Relaxed point defects in GeSi7 (Pmma)

Each is one defect in a periodic cell, named by the atoms that it adds and removes. Nearby atoms may have rearranged, and its site needn't be the most stable one. Unless it was free, the lattice is the bulk crystal's, which may come from another functional.

One Ge vacancy (Ge7Si56, charge +2), loosely relaxed in r2SCAN:
63
Lattice="-7.7355 0 5.47 7.7355 0 5.47 0 15.4719 0" pbc="T T T"
Si 0.966 5.843 2.054
Si 0.966 9.63 2.053
Si 0.964 2.278 2.254
Si 0.963 13.196 2.253
Si -1.027 1.972 3.427
Si 2.952 1.978 3.431
Si -0.977 5.827 3.385
Si 2.911 5.826 3.384
Si -0.977 9.647 3.385
Si 2.91 9.648 3.383
Si -1.027 13.501 3.427
Si 2.952 13.495 3.43
Ge -5.228 0.001 4.759
Ge -1.047 0.001 4.784
Ge 2.965 0 4.78
Si -4.813 3.897 4.781
Si -0.96 3.934 4.779
Si 2.893 3.938 4.783
Si 6.745 3.897 4.779
Si -4.827 7.737 4.773
Si -0.963 7.737 4.772
Si 2.9 7.737 4.771
Si -0.96 11.54 4.779
Si 2.893 11.535 4.783
Si -4.813 11.576 4.78
Si 6.746 11.576 4.779
Si -6.77 3.934 6.094
Si 0.966 3.928 6.121
Si -6.769 7.736 6.11
Si -2.894 7.737 6.125
Si 0.968 7.737 6.137
Si 4.83 7.737 6.126
Si -6.77 11.54 6.094
Si 0.966 11.545 6.121
Ge -3.105 0 6.194
Ge 0.96 0 6.207
Ge 5.025 0 6.191
Si -2.89 3.892 6.153
Si 4.824 3.897 6.151
Si -2.891 11.581 6.153
Si 4.824 11.577 6.151
Si -2.881 1.975 7.54
Si 0.961 2.032 7.482
Si 4.812 1.974 7.534
Si -2.886 5.826 7.503
Si 0.966 5.824 7.519
Si 4.821 5.827 7.505
Si -2.887 9.648 7.503
Si 0.967 9.65 7.519
Si 4.821 9.647 7.505
Si 0.961 13.441 7.481
Si -2.881 13.498 7.54
Si 4.811 13.499 7.534
Si -0.909 1.984 8.881
Si 2.836 1.989 8.875
Si -0.968 5.819 8.875
Si 2.903 5.82 8.874
Si -0.968 9.654 8.874
Si 2.903 9.653 8.874
Si -0.909 13.49 8.881
Si 2.835 13.485 8.875
Si -0.975 7.737 10.242
Ge -0.555 0.001 10.252

One Ge vacancy (Ge7Si56, charge -2, atomic moments summing to 0.9 μB), loosely relaxed in r2SCAN:
63
Lattice="-7.7355 0 5.47 7.7355 0 5.47 0 15.4719 0" pbc="T T T"
Si 0.911 3.865 0.69
Si 0.966 7.735 0.685
Si 0.829 1.809 1.851
Si 1.089 13.667 1.856
Si 0.942 5.799 2.042
Si 0.987 9.673 2.042
Si -2.997 1.952 2.118
Si -2.877 13.526 2.06
Si 2.78 1.937 3.284
Si -0.856 13.534 3.291
Si -0.991 1.981 3.359
Si -0.991 5.805 3.41
Si 2.881 5.8 3.405
Si -4.812 9.659 3.415
Si -0.95 9.671 3.406
Si 2.92 9.666 3.411
Si -4.807 13.513 3.438
Si 2.912 13.487 3.36
Si -4.931 1.879 3.513
Ge 2.922 0.002 4.721
Si 2.846 3.842 4.733
Si -0.919 11.629 4.737
Ge -0.988 15.468 4.724
Si -4.885 3.858 4.802
Si -0.988 3.872 4.775
Si 6.724 3.894 4.782
Si -4.841 7.727 4.777
Si -0.973 7.741 4.776
Si 2.902 7.731 4.775
Si -4.794 11.581 4.791
Si 2.918 11.598 4.778
Ge -5.192 15.34 5.018
Ge 4.912 0.033 6.148
Si 4.77 3.847 6.142
Si -2.924 3.865 6.143
Si 0.946 3.878 6.14
Si -2.905 7.742 6.147
Si 0.966 7.736 6.15
Si 4.834 7.731 6.148
Si 0.984 11.594 6.142
Si 4.856 11.607 6.145
Ge 0.97 -0.001 6.191
Si -6.72 11.61 6.166
Si -2.836 11.628 6.15
Ge -2.975 15.445 6.153
Si -2.926 1.951 7.535
Si -2.919 5.805 7.504
Si 0.952 5.804 7.517
Si 4.804 5.791 7.504
Si -2.876 9.681 7.507
Si 0.977 9.669 7.519
Si 4.848 9.667 7.506
Si 0.929 1.987 7.554
Si -2.809 13.525 7.598
Si 0.997 13.484 7.556
Si -0.996 1.952 8.916
Si -0.994 5.818 8.883
Si 2.884 5.787 8.892
Si -0.954 9.687 8.894
Si -0.87 13.603 8.995
Si -0.966 7.747 10.249
Si -0.92 11.616 10.273
Ge -0.564 0.146 10.532

One Ge vacancy (Ge7Si56, charge -4), relaxed in r2SCAN:
63
Lattice="-7.7355 0 5.47 7.7355 0 5.47 0 15.4719 0" pbc="T T T"
Si 0.962 3.786 0.736
Si 0.966 7.737 0.699
Si 0.962 11.687 0.736
Si 0.95 1.684 1.883
Si 0.949 13.79 1.883
Si 0.964 5.771 2.02
Si 0.964 9.702 2.021
Si -2.904 1.954 2.077
Si -2.904 13.519 2.077
Si 2.823 1.971 3.342
Si 2.823 13.502 3.342
Si -4.835 1.901 3.43
Si -0.905 1.973 3.353
Si -4.838 5.786 3.428
Si -0.963 5.797 3.413
Si 2.891 5.797 3.413
Si -4.838 9.687 3.428
Si -0.963 9.677 3.413
Si 2.891 9.676 3.414
Si -0.905 13.5 3.353
Si -4.835 13.572 3.43
Ge 2.949 0.001 4.746
Ge -1.018 0 4.751
Si -4.865 3.843 4.785
Si -0.983 3.861 4.779
Si 2.908 3.858 4.772
Si -4.846 7.736 4.775
Si -0.974 7.737 4.775
Si 2.902 7.736 4.774
Si -4.865 11.63 4.786
Si -0.983 11.613 4.779
Si 2.908 11.616 4.772
Ge -5.262 0 4.963
Ge -3.032 0.001 6.118
Ge 4.965 0 6.118
Si 0.965 3.874 6.129
Si 4.848 3.858 6.142
Si 0.965 11.599 6.13
Si 4.848 11.615 6.142
Ge 0.973 0.001 6.17
Si -2.916 3.855 6.152
Si -2.908 7.737 6.155
Si 0.967 7.737 6.152
Si 4.836 7.737 6.157
Si -2.916 11.618 6.152
Si 0.964 1.986 7.547
Si -2.902 5.795 7.516
Si 0.964 5.798 7.513
Si 4.83 5.793 7.514
Si -2.902 9.678 7.516
Si 0.964 9.676 7.513
Si 4.83 9.681 7.514
Si 0.964 13.488 7.547
Si -2.898 1.948 7.558
Si -2.898 13.526 7.558
Si -0.956 1.882 8.919
Si -0.967 5.79 8.897
Si -0.967 9.684 8.897
Si -0.956 13.591 8.919
Si -0.941 3.844 10.247
Si -0.961 7.737 10.249
Si -0.941 11.63 10.248
Ge -0.468 0.001 10.516

One Ge vacancy (Ge7Si56, charge +1, atomic moments summing to 0.4 μB), loosely relaxed in r2SCAN:
63
Lattice="-7.7355 0 5.47 7.7355 0 5.47 0 15.4719 0" pbc="T T T"
Si -2.922 1.974 2.08
Si 0.961 2.124 2.086
Si 0.966 5.839 2.055
Si 0.966 9.635 2.055
Si 0.961 13.355 2.083
Si -2.922 13.498 2.081
Si -0.994 1.98 3.4
Si 2.915 1.981 3.398
Si -0.973 5.824 3.397
Si 2.904 5.824 3.397
Si -0.972 9.649 3.397
Si 2.904 9.65 3.398
Si -0.992 13.49 3.399
Si 2.914 13.49 3.398
Ge -1.026 -0.001 4.746
Ge 2.956 -0.001 4.747
Ge -5.174 0.003 4.786
Si -4.82 3.909 4.796
Si -0.962 3.914 4.771
Si 2.888 3.914 4.771
Si 6.752 3.91 4.792
Si -4.834 7.736 4.783
Si -0.968 7.736 4.782
Si 2.9 7.737 4.782
Si -4.82 11.565 4.796
Si -0.963 11.559 4.772
Si 2.888 11.559 4.773
Si 6.753 11.563 4.794
Si -6.771 3.946 6.117
Si 0.964 3.924 6.122
Si -6.769 7.737 6.132
Si -2.899 7.737 6.136
Si 0.966 7.737 6.146
Si 4.833 7.737 6.136
Si -6.77 11.528 6.119
Si 0.962 11.549 6.122
Ge -3.051 0 6.2
Ge 0.964 0.001 6.202
Ge 4.98 0 6.202
Si -2.88 3.887 6.157
Si 4.812 3.892 6.151
Si -2.88 11.586 6.158
Si 4.812 11.581 6.151
Si 0.96 2.028 7.49
Si -2.896 5.822 7.51
Si 0.966 5.819 7.523
Si 4.827 5.823 7.51
Si -2.896 9.651 7.511
Si 0.966 9.654 7.524
Si 4.827 9.65 7.512
Si 0.96 13.445 7.491
Si -2.88 1.971 7.558
Si -2.88 13.502 7.56
Si -0.904 1.992 8.903
Si 2.832 2 8.891
Si -0.973 5.822 8.877
Si 2.907 5.822 8.878
Si -0.974 9.652 8.878
Si 2.907 9.651 8.879
Si -0.904 13.482 8.904
Si 2.832 13.474 8.892
Ge -0.584 0.002 10.296
Si -0.97 7.737 10.251

One Ge vacancy (Ge7Si56, charge -1, atomic moments summing to 0.5 μB), loosely relaxed in r2SCAN:
63
Lattice="-7.7355 0 5.47 7.7355 0 5.47 0 15.4719 0" pbc="T T T"
Si 0.9 3.919 0.676
Si 0.806 1.857 1.783
Si 1.136 13.624 1.767
Si 0.993 9.655 2.05
Si 0.937 5.823 2.054
Si -2.886 13.521 2.069
Si -3.034 1.944 2.15
Si -0.83 13.558 3.24
Si 2.76 1.934 3.251
Si -0.996 1.982 3.336
Si 2.925 13.497 3.334
Si -0.998 5.809 3.409
Si 2.879 5.802 3.403
Si -4.804 9.643 3.401
Si -0.948 9.672 3.399
Si 2.928 9.667 3.405
Si -4.809 13.49 3.471
Si -4.965 1.869 3.579
Ge -0.949 0.001 4.696
Ge 2.881 0.008 4.695
Si 2.827 3.836 4.722
Si -0.893 11.643 4.71
Si -4.889 3.875 4.815
Si -0.985 3.871 4.767
Si 6.706 3.916 4.794
Si -4.841 7.723 4.774
Si -0.976 7.744 4.774
Si 2.906 7.732 4.773
Si -4.776 11.549 4.79
Si 2.913 11.604 4.763
Ge 7.031 0.163 5.12
Ge -5.063 15.296 5.1
Si -2.918 3.867 6.143
Si 0.94 3.867 6.15
Si -6.77 7.738 6.145
Si -2.907 7.744 6.141
Si 0.965 7.735 6.143
Si 4.838 7.727 6.139
Si -6.709 11.557 6.138
Si -2.81 11.635 6.139
Si 0.991 11.605 6.145
Si 4.848 11.606 6.142
Ge 0.968 -0.001 6.207
Ge 4.818 0.032 6.181
Si 4.743 3.839 6.151
Ge -2.882 15.442 6.194
Si -2.917 1.958 7.547
Si -2.921 5.811 7.498
Si 0.947 5.803 7.515
Si 4.797 5.793 7.501
Si -2.866 9.683 7.496
Si 0.982 9.669 7.511
Si 4.85 9.66 7.497
Si 0.921 1.978 7.58
Si -2.771 13.517 7.616
Si 1.001 13.491 7.577
Si -1.002 5.825 8.877
Si 2.881 5.788 8.885
Si -0.951 9.684 8.884
Si -0.999 1.969 8.95
Si -0.85 13.603 9.042
Si -0.965 7.75 10.243
Si -0.921 11.599 10.278

One Ge vacancy (Ge7Si56, charge -3, atomic moments summing to 0.5 μB), loosely relaxed in r2SCAN:
63
Lattice="-7.7355 0 5.47 7.7355 0 5.47 0 15.4719 0" pbc="T T T"
Si 0.969 3.781 0.749
Si 0.965 7.737 0.7
Si 0.956 11.692 0.749
Si 0.978 1.669 1.9
Si 0.944 13.804 1.899
Si 0.968 5.774 2.025
Si 0.963 9.7 2.025
Si -2.881 1.958 2.083
Si -2.895 13.513 2.092
Si -0.895 1.97 3.362
Si 2.837 1.98 3.368
Si -4.834 5.797 3.432
Si -0.96 5.803 3.411
Si 2.895 5.803 3.414
Si -4.838 9.68 3.433
Si -0.965 9.669 3.411
Si 2.891 9.671 3.413
Si -0.91 13.496 3.371
Si 2.82 13.501 3.357
Ge 2.984 0 4.748
Ge -1.052 0.001 4.752
Si -4.855 3.861 4.802
Si -0.97 3.869 4.771
Si 2.906 3.873 4.778
Si -4.841 7.738 4.79
Si -0.969 7.736 4.778
Si 2.897 7.738 4.778
Si 6.769 7.736 4.79
Si -4.866 11.617 4.803
Si -0.978 11.6 4.776
Si 2.897 11.606 4.772
Ge -5.303 0.02 4.856
Ge -3.096 0.004 6.15
Si 0.966 3.905 6.125
Si 4.84 3.866 6.148
Si 0.962 11.568 6.125
Si 4.829 11.61 6.147
Ge 5.026 15.467 6.149
Ge 0.969 0.001 6.168
Si -2.896 3.862 6.151
Si -2.898 7.736 6.158
Si 0.966 7.737 6.158
Si 4.827 7.738 6.158
Si -2.906 11.609 6.15
Si 0.964 2.008 7.508
Si -2.899 5.798 7.521
Si 0.965 5.807 7.528
Si 4.833 5.799 7.52
Si -2.904 9.674 7.52
Si 0.962 9.667 7.527
Si 4.828 9.677 7.519
Si 0.957 13.465 7.509
Si -2.907 1.958 7.566
Si -2.921 13.514 7.559
Si -0.934 1.916 8.899
Si 2.881 1.947 8.876
Si -0.968 5.793 8.904
Si -0.973 9.677 8.902
Si -0.949 13.546 8.889
Si 2.867 13.54 8.887
Si -0.94 3.853 10.267
Si -0.951 11.616 10.265
Ge -0.44 15.454 10.382

One Si vacancy (Ge8Si55, charge +2), loosely relaxed in r2SCAN:
63
Lattice="-7.7355 0 5.47 7.7355 0 5.47 0 15.4719 0" pbc="T T T"
Si 0.971 5.819 2.074
Si -2.905 9.653 2.07
Si 0.966 9.654 2.07
Si 0.971 13.462 2.096
Si 2.927 1.997 3.398
Si -0.976 5.832 3.399
Si 2.913 5.831 3.402
Si -4.836 9.651 3.427
Si -0.968 9.652 3.417
Si 2.902 9.653 3.416
Si -0.982 13.459 3.398
Si 2.919 13.461 3.401
Si -1.058 1.993 3.462
Ge -4.784 0.036 4.729
Ge -0.917 15.446 4.717
Ge 2.856 15.462 4.701
Si -4.807 3.874 4.796
Si -0.92 3.93 4.77
Si 2.862 3.916 4.756
Si 6.757 3.871 4.799
Si -4.828 7.736 4.809
Si -0.966 7.741 4.791
Si 2.901 7.741 4.79
Si 6.763 7.736 4.811
Si -4.826 11.566 4.814
Si -0.966 11.561 4.794
Si 2.901 11.562 4.794
Si 6.764 11.568 4.817
Si -2.878 3.903 6.127
Si 4.815 3.901 6.121
Si -6.758 3.957 6.115
Si -6.767 7.741 6.146
Si -6.765 11.562 6.142
Si 0.968 11.564 6.147
Ge -6.757 15.397 6.137
Ge -2.878 0.006 6.194
Ge 4.811 0.007 6.182
Si 0.975 3.909 6.156
Si -2.886 7.741 6.161
Si 0.968 7.739 6.15
Si 4.82 7.74 6.163
Si -2.883 11.563 6.159
Si 4.82 11.564 6.16
Ge 0.973 15.464 6.215
Si -2.897 2.005 7.487
Si 0.966 1.998 7.513
Si 4.83 2.003 7.484
Si -2.877 5.816 7.527
Si 0.969 5.824 7.527
Si 4.815 5.812 7.523
Si -2.895 9.654 7.541
Si 0.966 9.654 7.536
Si -2.875 13.473 7.535
Si 0.971 13.465 7.536
Si 4.814 13.479 7.529
Si -0.967 2.003 8.861
Si 2.901 2.005 8.861
Si -0.942 5.827 8.903
Si 2.882 5.827 8.9
Si -0.966 9.652 8.9
Si -0.939 13.456 8.895
Si 2.882 13.457 8.894
Ge -0.998 0.035 10.204

One Si vacancy (Ge8Si55, charge +4), relaxed in r2SCAN:
63
Lattice="-7.7355 0 5.47 7.7355 0 5.47 0 15.4719 0" pbc="T T T"
Si 0.971 5.857 2.131
Si 0.965 9.633 2.082
Si -2.903 9.654 2.067
Si 0.966 13.378 2.122
Si -0.999 5.853 3.415
Si 2.942 5.853 3.411
Si 2.905 9.649 3.407
Si -0.973 9.65 3.409
Si -1.003 13.433 3.397
Si 2.936 13.432 3.392
Si -1.325 1.985 3.67
Si 3.271 1.984 3.678
Ge -4.779 0.01 4.711
Ge -0.916 15.407 4.734
Ge 2.854 15.401 4.736
Si -4.79 3.911 4.767
Si 6.732 3.917 4.763
Si -0.942 3.965 4.806
Si 2.886 3.97 4.808
Si -4.825 7.756 4.79
Si -0.967 7.757 4.798
Si 2.903 7.758 4.797
Si 6.76 7.754 4.792
Si -4.826 11.549 4.799
Si -0.969 11.547 4.797
Si 2.901 11.546 4.795
Si 6.755 11.549 4.801
Si -6.765 4.281 5.925
Ge -6.768 15.088 5.97
Si 0.968 7.749 6.139
Si -6.766 7.75 6.108
Si -2.895 7.764 6.14
Si 4.83 7.763 6.144
Si -6.77 11.515 6.11
Si -2.894 11.543 6.138
Si 4.824 11.545 6.142
Si 0.966 11.565 6.133
Si -2.904 3.934 6.168
Si 0.971 3.917 6.167
Si 4.847 3.937 6.169
Ge -2.9 15.454 6.217
Ge 0.967 15.462 6.237
Ge 4.838 15.455 6.217
Si -2.842 2.002 7.491
Si 0.969 2.005 7.502
Si 4.785 2.003 7.493
Si 0.97 5.841 7.518
Si -2.885 5.863 7.515
Si 4.827 5.86 7.521
Si -2.901 9.653 7.535
Si 0.966 9.657 7.52
Si -2.88 13.434 7.517
Si 4.814 13.439 7.521
Si 0.966 13.452 7.535
Si -0.919 2.007 8.88
Si 2.856 2.006 8.879
Si -0.955 5.869 8.866
Si 2.893 5.867 8.871
Si -0.965 9.657 8.869
Si 2.895 9.657 8.87
Si -0.96 13.425 8.867
Si 2.891 13.429 8.873
Ge -1.017 0.005 10.176

One Si vacancy (Ge8Si55, charge -2), loosely relaxed in r2SCAN:
63
Lattice="-7.7355 0 5.47 7.7355 0 5.47 0 15.4719 0" pbc="T T T"
Si 0.97 7.684 0.697
Ge 0.963 0.23 1.044
Si 0.955 3.54 1.201
Si 0.967 9.63 2.047
Si 0.968 13.476 2.001
Si -2.941 5.764 2.085
Si 0.967 5.762 2.073
Si -2.896 9.655 2.054
Si -0.778 2.123 3.012
Si 2.719 2.117 3.028
Si -0.97 5.831 3.421
Si 2.907 5.827 3.419
Si -4.825 9.635 3.427
Si -0.962 9.668 3.424
Si 2.898 9.666 3.424
Si -0.958 13.51 3.358
Si 2.895 13.509 3.357
Si -4.858 1.981 3.455
Si -4.877 5.716 3.505
Ge -0.91 0.143 4.556
Ge 2.852 0.139 4.562
Si -0.948 3.853 4.691
Si 2.889 3.852 4.694
Ge -4.927 0.009 4.836
Si -4.832 7.698 4.803
Si -0.972 7.742 4.8
Si 2.908 7.739 4.799
Si 6.769 7.697 4.803
Si -4.834 11.573 4.779
Si -0.974 11.61 4.773
Si 2.91 11.608 4.772
Si -4.937 3.793 4.98
Si 6.87 3.805 4.972
Ge 0.968 0.046 6.117
Ge -2.844 0.067 6.109
Ge 4.778 0.056 6.106
Si -2.853 3.861 6.116
Si 0.971 3.876 6.093
Si 4.788 3.87 6.113
Si -6.766 11.551 6.139
Si 0.968 11.59 6.138
Si 4.832 11.586 6.149
Si -2.888 7.713 6.182
Si 0.969 7.716 6.173
Si 4.825 7.71 6.184
Si -2.894 11.585 6.15
Si 0.967 2.002 7.531
Si 4.797 2.005 7.538
Si -2.86 5.765 7.55
Si 0.969 5.766 7.535
Si -2.904 9.655 7.526
Si 0.969 9.656 7.524
Si -2.866 13.528 7.498
Si 0.969 13.517 7.497
Si 4.802 13.526 7.501
Si -2.856 2.005 7.554
Si -0.936 1.981 8.93
Si -0.973 9.636 8.897
Si -0.947 13.511 8.886
Si 2.884 13.512 8.889
Si -0.925 5.721 8.968
Si -0.965 11.575 10.248
Ge -0.868 0.002 10.305

One Si vacancy (Ge8Si55, charge -4), relaxed in r2SCAN:
63
Lattice="-7.7355 0 5.47 7.7355 0 5.47 0 15.4719 0" pbc="T T T"
Si 0.965 7.693 0.696
Si 0.965 11.603 0.697
Si 1.026 3.662 0.838
Ge 1.02 0.287 0.91
Si 0.979 5.735 2.024
Si 0.969 9.651 2.042
Si 0.982 13.56 2.025
Si -2.799 1.992 2.101
Si 1.933 2.076 2.734
Si -0.685 2.009 3.282
Si 2.888 5.735 3.442
Si -4.832 5.773 3.416
Si -0.958 5.765 3.409
Si -4.83 9.652 3.423
Si -0.967 9.652 3.421
Si 2.899 9.652 3.426
Si -0.956 13.529 3.393
Si 2.885 13.56 3.441
Ge 2.845 0.287 4.556
Si 2.843 3.663 4.63
Ge -0.963 0.076 4.739
Ge -4.882 0.019 4.767
Si -0.968 3.834 4.786
Si -4.865 3.87 4.825
Si -4.835 7.71 4.782
Si -0.969 7.706 4.776
Si 2.903 7.694 4.772
Si -4.835 11.585 4.793
Si -0.971 11.6 4.771
Si 2.903 11.604 4.771
Si 6.822 3.836 4.859
Ge 4.769 0.048 6.124
Si 4.781 3.837 6.08
Si 0.997 3.87 6.112
Si 0.968 11.586 6.144
Ge 1.012 0.021 6.169
Ge -2.912 0.076 6.203
Si -2.9 3.836 6.151
Si -2.898 7.707 6.16
Si 0.967 7.71 6.155
Si 4.834 7.702 6.155
Si -2.896 11.599 6.165
Si 4.833 11.585 6.152
Si -2.909 5.767 7.529
Si 0.964 5.774 7.521
Si 4.83 5.75 7.496
Si 4.835 9.646 7.512
Si -2.9 9.651 7.516
Si 0.961 9.652 7.515
Si -2.912 13.526 7.544
Si 0.967 13.499 7.528
Si 4.825 13.52 7.51
Si 0.933 1.998 7.555
Si -3.183 2.012 7.657
Si -1.068 1.992 8.836
Si 2.936 1.997 8.853
Si -0.962 5.748 8.912
Si -0.968 9.646 8.896
Si -0.956 13.52 8.894
Si 2.902 13.497 8.878
Ge -0.902 0.047 10.28
Si -0.966 7.702 10.251
Si -0.965 11.586 10.255

One Si vacancy (Ge8Si55, charge +1, atomic moments summing to 0.4 μB), loosely relaxed in r2SCAN:
63
Lattice="-7.7355 0 5.47 7.7355 0 5.47 0 15.4719 0" pbc="T T T"
Si 0.897 4.003 0.638
Ge 1.21 0.246 1.08
Si 0.931 5.859 2.051
Si -2.895 9.642 2.06
Si 0.976 9.68 2.061
Si -2.895 13.48 2.076
Si 1.038 13.499 2.093
Si 2.751 1.773 3.147
Si -1.02 5.827 3.373
Si 2.871 5.791 3.382
Si 2.91 9.635 3.413
Si -4.825 9.658 3.419
Si -0.96 9.653 3.411
Si -0.931 13.446 3.382
Si 2.96 13.418 3.426
Si -4.829 13.475 3.437
Si -1.178 2.006 3.497
Si 2.773 3.771 4.602
Ge -0.872 15.441 4.688
Ge 2.923 15.423 4.71
Ge -4.805 0.019 4.772
Si -4.865 3.886 4.804
Si -0.975 3.942 4.779
Si 6.71 3.901 4.763
Si -4.843 7.74 4.789
Si -0.983 7.735 4.778
Si 2.888 7.709 4.773
Si 6.756 7.743 4.786
Si 2.931 11.531 4.812
Si -4.8 11.575 4.815
Si -0.944 11.562 4.797
Si 6.794 11.586 4.82
Ge 6.927 0.107 4.918
Si 4.727 3.861 6.039
Si -2.929 3.884 6.144
Si 0.958 3.881 6.113
Si -2.906 7.746 6.145
Si 0.96 7.729 6.141
Si 4.813 7.729 6.141
Si -6.781 7.77 6.136
Ge 4.862 -0.001 6.193
Si -6.735 11.601 6.153
Si -2.854 11.584 6.174
Si 0.986 11.565 6.154
Si 4.852 11.563 6.171
Ge -2.842 15.466 6.168
Ge 1.013 15.459 6.209
Si -2.895 1.96 7.499
Si 0.945 1.994 7.514
Si 4.766 2.001 7.475
Si -2.913 5.821 7.508
Si 0.955 5.803 7.501
Si 4.767 5.781 7.471
Si -2.888 9.657 7.532
Si 0.969 9.651 7.53
Si 0.992 13.467 7.548
Si -2.812 13.494 7.579
Si -0.967 1.987 8.894
Si 2.863 1.997 8.894
Si -0.976 5.832 8.868
Si 2.866 5.82 8.885
Si -0.961 9.669 8.896
Si -0.874 13.533 8.975

One Si vacancy (Ge8Si55, charge -1, atomic moments summing to 0.5 μB), loosely relaxed in r2SCAN:
63
Lattice="-7.7355 0 5.47 7.7355 0 5.47 0 15.4719 0" pbc="T T T"
Si 0.941 7.724 0.686
Ge 1.135 0.215 1.048
Si 0.745 3.723 0.997
Si 1.034 13.477 2.028
Si 0.895 5.815 2.062
Si -2.896 9.647 2.059
Si 0.968 9.649 2.056
Si -2.867 13.5 2.058
Si 2.792 1.878 3.149
Si -0.812 2.206 3.065
Si 2.848 5.789 3.391
Si -1.022 5.852 3.429
Si -4.828 9.644 3.425
Si 2.899 9.642 3.428
Si -0.962 9.675 3.426
Si -4.807 13.491 3.409
Si -0.897 13.509 3.371
Si 2.952 13.466 3.388
Si -4.853 1.986 3.45
Si -4.909 5.732 3.498
Ge -0.836 0.148 4.542
Ge 2.955 0.016 4.683
Si 2.809 3.799 4.653
Si -1.001 3.896 4.728
Si 6.736 3.872 4.845
Si -4.86 7.711 4.798
Si 2.883 7.704 4.785
Si 6.741 7.714 4.797
Si -0.998 7.759 4.806
Si -4.809 11.576 4.79
Si -0.945 11.611 4.784
Si 2.935 11.571 4.789
Ge -4.843 15.466 4.794
Si -4.989 3.795 4.964
Ge 1.007 0.023 6.139
Ge -2.787 0.052 6.081
Si -2.928 3.849 6.138
Si 0.932 3.873 6.099
Si 4.718 3.87 6.071
Si -6.739 11.563 6.146
Ge 4.871 0.033 6.181
Si -2.922 7.732 6.173
Si 0.952 7.718 6.165
Si 4.798 7.706 6.177
Si -2.866 11.592 6.158
Si 0.988 11.586 6.15
Si 4.856 11.574 6.16
Si -2.857 1.959 7.534
Si 0.972 1.993 7.528
Si 4.801 2.032 7.522
Si -2.925 5.783 7.52
Si 0.944 5.775 7.524
Si 4.755 5.756 7.54
Si -2.904 9.663 7.531
Si 0.968 9.655 7.527
Si -2.822 13.533 7.51
Si 0.991 13.506 7.523
Si -0.94 1.975 8.913
Si -0.987 5.782 8.901
Si -0.972 9.65 8.899
Si -0.909 13.529 8.923
Si -0.942 11.583 10.263
Ge -0.802 0.046 10.351

One Si vacancy (Ge8Si55, charge -3, atomic moments summing to 0.4 μB), relaxed in r2SCAN:
63
Lattice="-7.7355 0 5.47 7.7355 0 5.47 0 15.4719 0" pbc="T T T"
Si 0.968 7.714 0.686
Si 0.967 11.593 0.686
Ge 1.061 0.236 0.932
Si 1.078 3.711 0.863
Si 0.981 5.774 2.031
Si 0.968 9.655 2.045
Si 0.982 13.527 2.033
Si -2.803 1.992 2.091
Si 1.934 2.078 2.733
Si -0.697 2.006 3.321
Si -0.971 5.766 3.392
Si 2.888 5.775 3.436
Si -4.83 9.65 3.423
Si -0.968 9.653 3.421
Si 2.899 9.655 3.422
Si -0.965 13.521 3.382
Si 2.886 13.528 3.434
Ge 2.803 0.238 4.536
Si 2.791 3.711 4.603
Ge -0.965 0.053 4.74
Ge -4.871 0.006 4.761
Si -0.972 3.85 4.788
Si -4.847 3.882 4.814
Si -4.828 7.712 4.785
Si -0.976 7.705 4.768
Si 2.9 7.714 4.782
Si -4.829 11.583 4.793
Si -0.975 11.599 4.771
Si 2.901 11.593 4.78
Si 6.771 11.582 4.787
Si 6.837 3.814 4.882
Ge 4.76 0.063 6.11
Si 4.766 3.815 6.056
Si -2.895 3.851 6.149
Si 0.981 3.882 6.122
Si 0.962 11.583 6.144
Si 4.832 11.581 6.149
Ge 0.998 0.005 6.176
Ge -2.907 0.054 6.197
Si -2.892 7.705 6.169
Si 0.96 7.712 6.152
Si 4.833 7.712 6.154
Si -2.891 11.598 6.166
Si 0.937 1.993 7.546
Si 4.815 5.748 7.475
Si -2.896 5.767 7.546
Si 0.963 5.784 7.526
Si 4.836 9.649 7.516
Si -2.9 9.653 7.517
Si 0.962 9.65 7.515
Si 0.965 13.49 7.533
Si 4.817 13.523 7.494
Si -3.171 2.007 7.617
Si -2.901 13.521 7.554
Si -1.064 1.993 8.845
Si 2.932 1.993 8.86
Si -0.947 5.747 8.933
Si 2.904 5.784 8.881
Si -0.968 9.649 8.891
Si -0.949 13.524 8.913
Si 2.903 13.49 8.874
Ge -0.896 0.064 10.297
Si -0.965 7.712 10.253

One interstitial Ge atom (Ge9Si56, charge +2), relaxed in r2SCAN:
65
Lattice="-7.7355 0 5.47 7.7355 0 5.47 0 15.4719 0" pbc="T T T"
Si 0.969 3.908 0.693
Ge 0.965 15.451 0.744
Si 0.977 1.988 2.043
Si 0.988 5.832 2.045
Si 0.993 13.435 2.038
Si -2.904 9.64 2.061
Si 0.971 9.64 2.06
Si -0.967 5.902 3.348
Si -0.965 13.315 3.315
Si -0.965 1.996 3.356
Si -4.829 5.826 3.427
Si 2.895 5.826 3.427
Si -0.966 9.634 3.408
Si 2.897 9.641 3.413
Si -4.825 13.438 3.416
Si 2.894 13.436 3.415
Si -4.758 1.993 3.485
Si 2.824 1.991 3.487
Ge -0.965 15.298 4.636
Si -0.966 4.012 4.736
Ge -4.853 15.439 4.733
Ge 2.924 15.433 4.735
Si -4.839 3.919 4.807
Si 2.905 3.922 4.81
Si 6.768 3.926 4.821
Si -4.831 7.739 4.795
Si -0.968 7.745 4.81
Si 2.896 7.739 4.796
Si 6.768 7.743 4.803
Si -4.829 11.541 4.796
Si -0.967 11.517 4.815
Si 2.897 11.54 4.796
Si 6.771 11.544 4.806
Ge -0.962 1.882 6.105
Si -6.761 7.74 6.143
Si 4.829 7.741 6.144
Si -6.758 11.536 6.137
Si 0.972 11.544 6.148
Si 4.829 11.535 6.136
Si 4.834 3.907 6.163
Si -2.928 3.951 6.18
Si 0.998 3.954 6.179
Si -2.903 7.738 6.154
Si 0.97 7.738 6.154
Si -2.904 11.544 6.15
Ge -2.958 15.396 6.228
Ge 1.03 15.39 6.227
Ge 4.838 15.45 6.216
Si 4.821 1.989 7.514
Si 4.814 5.832 7.514
Si -2.901 9.642 7.54
Si 0.968 9.643 7.538
Si 4.811 13.434 7.508
Si -2.987 2.004 7.624
Si 1.048 2.002 7.621
Si -2.896 5.85 7.562
Si 0.96 5.85 7.564
Si -2.892 13.414 7.57
Si 0.96 13.412 7.573
Si -0.969 5.831 8.912
Si -0.965 9.645 8.887
Si 2.905 9.641 8.883
Si -0.966 13.443 8.905
Si -0.967 1.992 8.96
Ge -0.966 15.433 10.232
